Relaxed point defects in SnMg3Li2P4 (I-42m)

Each is one defect in a periodic cell, named by the atoms that it adds and removes. Nearby atoms may have rearranged, and its site needn't be the most stable one. Unless it was free, the lattice is the bulk crystal's, which may come from another functional.

Sn in place of one P atom (Li10Mg15P19Sn6, charge -1), relaxed in r2SCAN:
50
Lattice="8.9075 2.9692 -5.9692 -2.9692 8.9075 -5.9692 8.9075 2.9692 5.9692" pbc="T T T"
Mg 5.962 8.923 -8.971
Mg 9.103 11.704 -8.878
P 4.444 7.431 -7.481
P 1.546 10.363 -7.518
P 7.459 10.362 -7.419
P 10.433 13.347 -7.38
Mg 5.94 5.904 -6.046
Li 8.885 5.933 -5.965
Li 0.033 8.905 -5.964
Sn 2.984 8.909 -6.024
Li 5.916 8.917 -5.993
Sn 8.871 8.878 -5.961
Li 11.837 8.905 -5.998
Li 8.903 11.866 -5.955
Mg 11.885 11.849 -5.905
P 4.411 10.407 -4.557
P 4.478 4.404 -4.535
P 1.599 7.392 -4.547
P 7.331 7.46 -4.545
P 10.341 10.336 -4.504
P 13.393 13.335 -4.519
Sn 10.487 4.545 -4.242
Mg 6.016 2.958 -3.018
Mg 3.037 5.911 -3.01
Mg 11.851 8.878 -2.998
Mg 5.89 8.951 -3.001
Mg 8.89 11.845 -2.984
Mg 8.735 6.122 -2.905
P 1.434 4.513 -1.531
P 4.456 7.414 -1.455
P 16.33 7.368 -1.517
P 7.411 10.369 -1.491
P 7.369 4.525 -1.434
P 10.422 7.432 -1.414
Mg 2.99 3 -0.151
Sn 0.057 0.026 0.027
Li 5.911 2.994 -0.024
Mg 8.907 2.995 -0.05
Li 8.915 5.949 0.019
Sn 11.892 5.912 -0.007
Li 14.916 5.895 -0.015
Sn 5.912 5.961 0.043
Li 5.95 8.931 -0.021
Mg 8.922 8.921 0.006
Li 11.914 8.892 -0.009
P 4.427 4.475 1.423
P 10.408 4.462 1.455
P 7.421 7.42 1.463
Mg 5.888 2.969 2.96
Mg 8.88 5.918 2.983

Sn in place of one Li atom (Li9Mg15P20Sn6, charge +3), loosely relaxed in r2SCAN:
50
Lattice="8.9075 2.9692 -5.9692 -2.9692 8.9075 -5.9692 8.9075 2.9692 5.9692" pbc="T T T"
Mg 5.956 8.883 -8.961
Mg 9.054 11.857 -8.89
P 7.427 10.453 -7.477
P 4.431 7.463 -7.44
P 1.512 10.353 -7.439
Mg 5.796 5.944 -5.983
Sn 8.91 5.939 -5.973
Li 0.019 8.869 -6.035
Sn 2.972 8.907 -5.966
Li 5.925 8.947 -6.036
Sn 8.91 9.142 -5.982
Mg 11.879 11.876 -5.993
Li 11.888 8.921 -5.908
Li 8.926 11.988 -5.947
P 10.307 4.423 -4.556
P 7.511 7.457 -4.562
P 4.436 4.431 -4.501
P 1.485 7.444 -4.513
P 4.459 10.372 -4.514
P 10.4 10.428 -4.487
P 13.356 13.323 -4.485
Mg 3.055 6 -3.063
Mg 5.935 2.962 -2.975
Mg 11.882 8.913 -2.975
Mg 8.896 11.899 -2.991
Mg 5.796 8.927 -2.921
Mg 8.912 5.939 -2.838
P 7.406 4.455 -1.466
P 10.414 7.425 -1.464
P 7.424 10.333 -1.502
P 1.396 4.484 -1.425
P 13.377 4.518 -1.446
P 4.443 7.361 -1.446
P 16.423 7.39 -1.426
Mg 3.118 2.96 -0.01
Li 5.988 2.955 -0.028
Mg 8.922 3 0.015
Sn 5.949 5.903 -0.01
Li 8.91 5.94 -0.007
Sn 11.87 5.973 -0.009
Li 5.927 8.797 0.023
Mg 8.9 8.874 0.02
Li 11.835 8.924 -0.028
Sn 5.939 11.641 -0.008
Li 14.839 5.926 0.06
P 4.477 4.476 1.469
P 10.43 4.49 1.454
P 7.389 7.385 1.455
Mg 8.908 5.935 2.833
Mg 5.86 2.905 2.905

One interstitial Li atom (Li25Mg36P48Sn12, charge +1), relaxed in r2SCAN:
121
Lattice="-8.9075 -8.9075 -5.9692 8.9075 -8.9075 -5.9692 5.9383 -5.9383 11.9385" pbc="T T T"
P 1.451 -16.358 -10.468
Mg 0.004 -14.833 -8.95
P 1.517 -19.299 -7.416
P -1.486 -16.297 -7.415
P 1.512 -13.364 -7.425
Mg 5.937 -11.876 -6.077
Mg 0.018 -17.795 -5.965
Li 2.984 -17.808 -5.958
Sn -2.97 -14.839 -5.964
Li 0.005 -14.827 -5.959
Sn 2.969 -14.84 -5.974
Mg -5.933 -11.88 -5.966
Li -2.974 -11.875 -5.967
Mg -0.013 -11.87 -5.969
Li 2.968 -11.851 -5.973
Li -5.944 -8.912 -5.962
Sn -2.978 -8.908 -5.97
P 4.436 -19.322 -4.504
P 1.517 -16.293 -4.498
P -1.506 -13.376 -4.504
P 4.462 -13.351 -4.497
P -4.44 -10.373 -4.504
P 1.485 -10.363 -4.515
P 7.412 -10.402 -4.494
P -1.514 -7.44 -4.511
P 4.42 -7.426 -4.514
Mg 2.964 -17.828 -2.98
Mg 5.926 -14.958 -2.99
Mg -0.021 -14.85 -2.977
Mg -2.976 -11.878 -2.983
Mg 2.856 -11.892 -2.987
Li 5.941 -11.874 -3
Mg 9.019 -11.864 -2.988
Mg -5.928 -8.899 -2.982
Mg -0.021 -8.901 -2.988
Mg 5.95 -8.796 -2.989
Mg -2.974 -5.934 -2.998
Mg 2.955 -5.921 -2.987
P 7.372 -13.31 -1.491
P -1.469 -10.419 -1.463
P 4.504 -10.444 -1.49
P -4.461 -7.393 -1.451
P 1.465 -7.409 -1.472
P -1.452 -4.489 -1.478
P 4.47 -4.473 -1.461
P 4.454 -16.361 -1.447
P 1.45 -13.363 -1.445
Mg 2.964 -20.775 0.003
Li 5.931 -20.784 0.003
Li 2.956 -17.823 0.011
Sn 5.936 -17.821 0.003
Li -0.02 -14.856 0.012
Mg 2.948 -14.863 0.01
Li 5.909 -14.846 -0.001
Mg 8.907 -14.848 -0.033
Sn -5.933 -11.879 0.003
Li -2.972 -11.884 0
Sn -0.011 -11.884 0.007
Li 2.963 -11.906 0.002
Li 8.912 -11.848 0.003
Mg -2.964 -8.922 -0.002
Li 0.006 -8.922 -0.012
Mg 2.968 -8.911 -0.027
Li 5.966 -8.906 -0.002
Li -2.948 -5.943 -0.005
Sn 0.007 -5.95 -0.001
Li 2.976 -5.948 -0.011
Li -0.001 -2.994 -0.001
Sn 5.939 -11.876 0.096
P 7.402 -16.33 1.438
P 10.389 -13.342 1.438
P 1.483 -10.417 1.439
P 4.472 -7.426 1.439
P 4.472 -19.28 1.468
P 1.452 -16.356 1.469
P 4.453 -13.359 1.485
P -1.476 -13.348 1.469
P 7.423 -10.39 1.484
P -1.455 -7.426 1.453
P 1.482 -4.489 1.455
Mg 2.964 -17.816 2.989
Mg 8.901 -17.8 2.967
Mg 5.942 -14.863 2.996
Mg -0.011 -14.847 2.991
Mg 11.865 -14.837 2.968
Mg -2.971 -11.88 2.989
Mg 2.948 -11.874 3
Mg 8.917 -11.888 2.996
Mg 0.015 -8.928 2.979
Mg 5.92 -8.901 2.999
Mg 2.981 -5.961 2.98
P 4.428 -16.315 4.508
P 10.355 -16.293 4.488
P 1.486 -13.383 4.512
P 7.431 -13.376 4.511
P 13.365 -13.388 4.518
P -1.507 -10.378 4.506
P 4.421 -10.375 4.51
P 10.369 -10.375 4.509
P 1.498 -7.445 4.495
P 7.428 -7.441 4.51
P 4.431 -4.439 4.504
Li 5.921 -14.839 5.966
Sn 8.896 -14.837 5.969
Li 11.854 -14.839 5.962
Sn 14.842 -14.845 5.968
Mg -0.012 -11.879 5.971
Li 2.955 -11.877 5.97
Mg 5.924 -11.873 5.973
Li 8.894 -11.866 5.968
Li -0.005 -8.907 5.959
Sn 2.957 -8.908 5.972
Li 5.924 -8.906 5.97
Sn 8.897 -8.908 5.967
Li 2.961 -5.941 5.958
Mg 5.927 -5.939 5.971
P 1.488 -10.373 7.432
P 7.43 -10.37 7.428
P 4.422 -7.439 7.43
Mg 5.932 -8.902 8.943
P 7.39 -7.414 10.49

One Li vacancy (Li23Mg36P48Sn12, charge -1), relaxed in r2SCAN:
119
Lattice="-8.9075 -8.9075 -5.9692 8.9075 -8.9075 -5.9692 5.9383 -5.9383 11.9385" pbc="T T T"
P 1.51 -16.388 -10.428
Mg -0.002 -14.85 -9.069
P -1.497 -16.314 -7.449
P -4.439 -13.372 -7.429
P 1.494 -13.392 -7.449
Li 2.976 -17.822 -5.956
Li 0.001 -14.852 -6.003
Sn -2.963 -14.847 -5.986
Sn 2.966 -14.847 -5.979
Mg -5.942 -11.858 -5.975
Li -2.964 -11.877 -5.967
Mg 0.003 -11.882 -5.982
Li 2.961 -11.889 -5.976
Li -0.002 -8.903 -5.967
Sn 2.977 -8.909 -5.964
Mg 5.942 -11.864 -5.947
Li -5.941 -8.902 -5.941
P 4.441 -19.323 -4.482
P 1.501 -16.314 -4.514
P -1.496 -13.386 -4.516
P 4.433 -13.387 -4.506
P -4.415 -10.389 -4.502
P 1.499 -10.377 -4.51
P 7.455 -10.347 -4.518
P -1.505 -7.432 -4.503
P 4.454 -7.435 -4.518
Mg 2.97 -17.81 -2.971
Mg 0.001 -14.851 -2.99
Mg 5.924 -14.87 -2.976
Mg -2.954 -11.883 -2.975
Mg 2.966 -11.88 -2.987
Mg 8.895 -11.86 -2.989
Mg -5.929 -8.936 -2.976
Mg -0.004 -8.907 -2.983
Mg 5.944 -8.915 -2.999
Mg -2.98 -5.923 -2.987
Mg 2.986 -5.94 -2.994
P 1.486 -19.294 -1.45
P 7.403 -13.354 -1.464
P 1.464 -13.346 -1.46
P 4.474 -10.416 -1.463
P -4.46 -7.411 -1.452
P 1.469 -7.398 -1.466
P -1.469 -4.45 -1.464
P 4.481 -16.378 -1.449
P -4.462 -13.339 -1.447
P -1.465 -10.409 -1.447
P 10.416 -10.426 -1.444
Sn 5.941 -23.65 0.003
Mg 3.088 -20.788 0.002
Sn 5.937 -17.921 -0.001
Sn 0.009 -17.817 -0.005
Li 2.974 -17.825 0.024
Mg 2.973 -14.865 -0.014
Li 5.936 -14.888 -0.002
Mg 8.901 -14.862 0.008
Mg -2.965 -14.844 0.014
Li -0.008 -14.839 0.007
Li -2.968 -11.873 0.038
Sn 0.001 -11.88 0.014
Li 2.972 -11.883 -0.001
Sn 5.938 -11.89 0.001
Li 8.91 -11.892 0.002
Sn 11.882 -11.882 0.027
Mg -2.967 -8.909 0.023
Li 0.007 -8.901 -0.001
Mg 2.974 -8.907 -0.008
Li 5.945 -8.908 -0.01
Mg 8.908 -8.909 -0.01
Li -2.964 -5.931 -0.002
Sn 0.002 -5.917 -0.011
Li 2.97 -5.927 -0.002
Li 0 -2.924 0
P 7.393 -16.377 1.443
P 4.432 -19.245 1.508
P 1.45 -16.331 1.458
P 4.471 -13.358 1.459
P 10.405 -13.358 1.468
P -1.473 -13.335 1.481
P 1.478 -10.408 1.457
P 7.406 -10.415 1.457
P -1.455 -7.391 1.453
P 4.475 -7.4 1.453
P 1.468 -4.457 1.459
Mg 2.963 -17.784 2.985
Mg 8.894 -17.818 2.971
Mg 5.955 -14.867 2.976
Mg 11.87 -14.884 2.988
Mg -0.011 -14.845 2.999
Mg 2.961 -11.894 2.988
Mg 8.919 -11.875 2.992
Mg 0.013 -8.881 2.983
Mg 5.935 -8.91 2.981
Mg 2.98 -5.922 2.985
Mg -2.969 -11.877 3.104
P -1.511 -16.285 4.524
P 4.435 -16.302 4.518
P 10.359 -16.337 4.515
P 1.482 -13.369 4.521
P 7.444 -13.381 4.511
P 13.34 -13.421 4.462
P 4.434 -10.384 4.503
P -1.461 -10.336 4.461
P 1.522 -7.424 4.507
P 7.438 -7.442 4.509
Li 11.884 -14.848 5.947
Li -0.004 -8.908 5.942
Sn 2.963 -14.837 5.973
Mg -0.119 -11.876 5.971
Li 2.938 -11.876 5.969
Mg 5.94 -11.877 5.971
Li 8.939 -11.878 5.97
Sn 2.964 -8.917 5.967
Li 5.938 -8.913 5.966
Li 2.975 -5.939 5.972
P 1.484 -10.384 7.418
P 7.446 -10.372 7.429
P 4.438 -7.453 7.421
Mg 5.957 -8.884 8.961
